Relaxed point defects in Zr2AlC (P63/mmc)

Each is one defect in a periodic cell, named by the atoms that it adds and removes. Nearby atoms may have rearranged, and its site needn't be the most stable one. Unless it was free, the lattice is the bulk crystal's, which may come from another functional.

One Zr vacancy (Al18C18Zr35), relaxed in r2SCAN:
71
Lattice="-9.9555 0 0 4.9778 -8.6218 0 0 0 14.5832" pbc="T T T"
C 0 -5.746 0.052
C -1.658 -2.875 0.052
C 1.658 -2.875 0.052
Zr -3.324 -7.661 1.251
Zr 0 -7.686 1.255
Zr 3.324 -7.661 1.251
Zr -4.978 -4.796 1.251
Zr -1.672 -4.798 1.303
Zr 1.672 -4.798 1.303
Zr -6.618 -1.905 1.255
Zr -3.338 -1.905 1.255
Zr 0 -1.901 1.303
Al -4.978 -6.706 3.647
Al 0 -3.832 3.613
Al -1.668 -6.78 3.652
Al 1.668 -6.78 3.652
Al -6.568 -3.802 3.652
Al -3.387 -3.802 3.652
Al -4.978 -0.958 3.652
Al -8.236 -0.913 3.652
Al -1.719 -0.913 3.652
Zr 0 -7.692 6.048
Zr -1.641 -4.779 5.964
Zr 1.641 -4.779 5.964
Zr -6.613 -1.902 6.048
Zr -3.343 -1.902 6.048
Zr 0 -1.937 5.964
Zr -3.352 -7.644 6.077
Zr 3.352 -7.644 6.077
Zr -4.978 -4.829 6.077
C -3.225 -5.694 7.198
C 3.225 -5.694 7.198
C 0 -0.108 7.198
C -1.678 -8.611 7.324
C 1.678 -8.611 7.324
C 0 -5.752 7.262
C -8.293 -2.872 7.262
C -4.978 -2.895 7.324
C -1.663 -2.872 7.262
Zr -1.665 -6.67 8.537
Zr 1.665 -6.67 8.537
Zr -6.665 -3.855 8.537
Zr -3.29 -3.855 8.537
Zr 0 -3.832 8.537
Zr -8.33 -0.971 8.537
Zr -1.625 -0.971 8.537
Zr -4.978 -0.958 8.674
Al 0 -7.314 10.937
Al -6.94 -2.091 10.937
Al -3.016 -2.091 10.937
Al -2.627 -8.063 10.983
Al 2.627 -8.063 10.983
Al -1.556 -4.73 10.952
Al 1.556 -4.73 10.952
Al -4.978 -3.992 10.983
Al 0 -2.035 10.952
Zr -4.978 -6.706 13.224
Zr -4.978 -0.958 13.196
Zr -1.649 -6.687 13.342
Zr 1.649 -6.687 13.342
Zr -6.658 -3.832 13.342
Zr -3.297 -3.832 13.342
Zr -8.307 -0.976 13.342
Zr -1.649 -0.976 13.342
Zr 0 -3.832 13.354
C -4.978 -8.598 14.561
C -6.616 -5.76 14.561
C -3.339 -5.76 14.561
C -4.978 -2.867 14.579
C -6.631 -0.004 14.579
C -3.325 -0.004 14.579
